Relaxed structures: I4/mcm Ba3TiS5(001) on I4/mmm Sr2ZnN2(001)

1 cell of Ba3TiS5(001) on 5 of Sr2ZnN2(001), with [010] along [2-10]; the film is strained by +1.9% and +1.9% in the plane and −1.7% along its normal. The learned potential PET-MAD placed the film on the substrate, for up to three pairs of terminations. DFT then relaxed up to 6 Å on each side of the interface, with the rest of the substrate held and the rest of the film rigid, and the same atoms of each slab alone.

The interface (18 Ba, 40 N, 30 S, 40 Sr, 6 Ti and 20 Zn atoms), relaxed in r2SCAN+rVV10:
154
Lattice="3.8412 7.6824 0 -7.6824 3.8412 0 0 0 60.48" pbc="T T F"
Sr -7.677 3.843 7.48
Sr -3.836 3.843 7.48
Sr 0.005 3.843 7.48
Sr -3.836 7.684 7.48
Sr 0.005 7.684 7.48
N -1.917 1.92 7.77
N -5.758 5.762 7.77
N -1.917 5.762 7.77
N 1.924 5.762 7.77
N -1.917 9.603 7.77
Zn -1.919 1.922 9.59
Zn -5.76 5.763 9.59
Zn -1.919 5.763 9.59
Zn 1.922 5.763 9.59
Zn -1.919 9.604 9.59
N -1.922 1.92 11.414
N -5.763 5.762 11.414
N -1.922 5.762 11.414
N 1.92 5.762 11.414
N -1.922 9.603 11.414
Sr -3.845 3.841 11.596
Sr -0.004 3.841 11.596
Sr -3.845 7.682 11.596
Sr -0.004 7.682 11.596
Sr 3.837 7.682 11.596
Sr -1.921 1.921 13.94
Sr -5.762 5.762 13.94
Sr -1.921 5.762 13.94
Sr 1.921 5.762 13.94
Sr -1.921 9.603 13.94
N 0 0 14.136
N -3.841 3.841 14.136
N 0 3.841 14.136
N -3.841 7.682 14.136
N 0 7.682 14.136
Zn 0 0 15.963
Zn -3.841 3.841 15.963
Zn 0 3.841 15.963
Zn -3.841 7.682 15.963
Zn 0 7.682 15.963
N 0 0 17.789
N -3.841 3.841 17.789
N 0 3.841 17.789
N -3.841 7.682 17.789
N 0 7.682 17.789
Sr -1.921 1.921 17.985
Sr -5.762 5.762 17.985
Sr -1.921 5.762 17.985
Sr 1.921 5.762 17.985
Sr -1.921 9.603 17.985
Sr 0 0 20.332
Sr -3.841 3.841 20.332
Sr 0 3.841 20.332
Sr -3.841 7.682 20.332
Sr 0 7.682 20.332
N -1.921 1.921 20.529
N -5.762 5.762 20.529
N -1.921 5.762 20.529
N 1.921 5.762 20.529
N -1.921 9.603 20.529
Zn -1.921 1.921 22.355
Zn -5.762 5.762 22.355
Zn -1.921 5.762 22.355
Zn 1.921 5.762 22.355
Zn -1.921 9.603 22.355
N -1.921 1.921 24.181
N -5.762 5.762 24.181
N -1.921 5.762 24.181
N 1.921 5.762 24.181
N -1.921 9.603 24.181
Sr 0 0 24.377
Sr -3.841 3.841 24.377
Sr 0 3.841 24.377
Sr -3.841 7.682 24.377
Sr 0 7.682 24.377
Sr -1.904 1.927 26.694
Sr -5.763 5.767 26.748
Sr -1.925 5.754 26.692
Sr 1.937 5.765 26.719
Sr -1.924 9.593 26.737
N 0 0 26.835
N -0.007 3.84 26.843
N -3.843 7.675 26.904
N -3.844 3.843 27.022
N 0.004 7.679 26.98
Zn -3.78 11.485 28.648
Zn 0.079 3.888 28.654
Zn -3.838 7.667 28.731
Zn -3.906 3.875 28.844
Zn 0.017 7.678 28.794
N -3.781 11.49 30.444
Sr -1.826 1.89 30.504
N 0.075 3.917 30.453
Sr -1.875 5.825 30.535
N -3.726 7.721 30.545
N 0.025 7.677 30.639
N -3.81 3.857 30.69
Sr 2.114 5.605 30.941
Sr -2.01 9.671 30.957
Sr -6.188 5.803 31.32
Ba -3.295 4.055 33.143
Ba 0.3 7.617 33.186
S -1.309 1.855 33.277
S -1.571 9.697 34.276
S 2.332 5.598 34.377
S -5.598 5.554 34.764
S -1.269 5.456 34.867
Ti -5.312 3.642 35.88
Ti 0.709 5.572 35.919
Ba -1.006 1.827 36.247
Ba -3.367 7.568 36.19
S -3.489 3.948 37.207
S 0.438 7.448 37.154
S -3.066 10.83 37.373
S 1.155 3.965 37.461
S -1.287 1.723 39.404
Ba -1.238 4.943 39.407
Ba -5.749 5.52 39.408
Ba 2.509 6.186 39.408
S -3.206 7.486 39.406
Ba -0.665 9.452 39.408
S 1.2 3.868 41.472
S -3.429 4.211 41.471
S 0.072 7.264 41.472
S -2.984 10.761 41.474
Ba -1.286 1.724 42.815
Ti -5.126 3.644 42.817
Ti 0.635 5.566 42.817
Ba -3.207 7.488 42.817
S -1.064 5.004 44.161
S -5.696 5.34 44.163
S 2.331 6.131 44.164
S -0.716 9.63 44.161
S -1.285 1.725 46.224
Ba 1.256 3.69 46.226
Ba -3.253 4.266 46.227
Ba 0.013 7.441 46.226
S -3.207 7.485 46.222
Ba -3.159 10.705 46.225
S -1.034 4.965 48.216
S -5.693 5.275 48.24
S 2.247 6.256 48.338
S -0.568 9.637 48.327
Ba -3.26 7.501 49.375
Ba -1.143 1.646 49.613
Ti -5.073 3.642 49.67
Ti 0.556 5.57 49.669
S 1.247 3.779 50.814
S -2.915 10.523 50.888
S -3.396 4.31 51.058
S -0.457 7.023 51.117
Ba -0.545 9.588 52.751
Ba -0.812 4.408 52.895
S -1.537 1.66 53.028

The strained slab of I4/mcm Ba3TiS5(001) alone (18 Ba, 30 S and 6 Ti atoms), relaxed in r2SCAN+rVV10:
54
Lattice="3.8412 7.6824 0 -7.6824 3.8412 0 0 0 33.6" pbc="T T F"
S -1.409 1.964 6.609
Ba 0.66 7.434 6.732
Ba -3.288 4.104 6.887
S -1.19 5.572 8.492
S -0.809 9.528 8.528
S -5.458 5.431 8.721
S 2.436 6.142 8.779
Ti -5.099 3.594 9.92
Ti 0.592 5.611 9.925
Ba -1.132 1.623 9.995
Ba -3.239 7.53 10.21
S 1.057 3.858 11.268
S -3.342 4.055 11.251
S 0.127 7.258 11.368
S -2.931 10.794 11.36
S -1.282 1.714 13.369
Ba -1.233 4.935 13.373
Ba -5.744 5.511 13.373
Ba 2.514 6.178 13.374
S -3.201 7.478 13.371
Ba -0.66 9.444 13.373
S 1.204 3.859 15.438
S -3.424 4.203 15.436
S 0.077 7.256 15.438
S -2.979 10.753 15.439
Ba -1.281 1.716 16.781
Ti -5.121 3.636 16.783
Ti 0.64 5.558 16.782
Ba -3.202 7.479 16.782
S -1.059 4.995 18.127
S -5.691 5.332 18.128
S 2.336 6.122 18.13
S -0.711 9.622 18.127
S -1.28 1.716 20.189
Ba 1.261 3.682 20.191
Ba -3.248 4.257 20.192
Ba 0.018 7.432 20.192
S -3.202 7.476 20.187
Ba -3.154 10.697 20.191
S -1.028 4.956 22.181
S -5.688 5.267 22.205
S 2.252 6.247 22.303
S -0.563 9.629 22.293
Ba -3.255 7.492 23.34
Ba -1.138 1.637 23.578
Ti -5.068 3.634 23.636
Ti 0.561 5.562 23.635
S 1.252 3.77 24.78
S -2.91 10.515 24.853
S -3.391 4.301 25.024
S -0.452 7.014 25.082
Ba -0.54 9.58 26.716
Ba -0.807 4.399 26.861
S -1.532 1.652 26.994
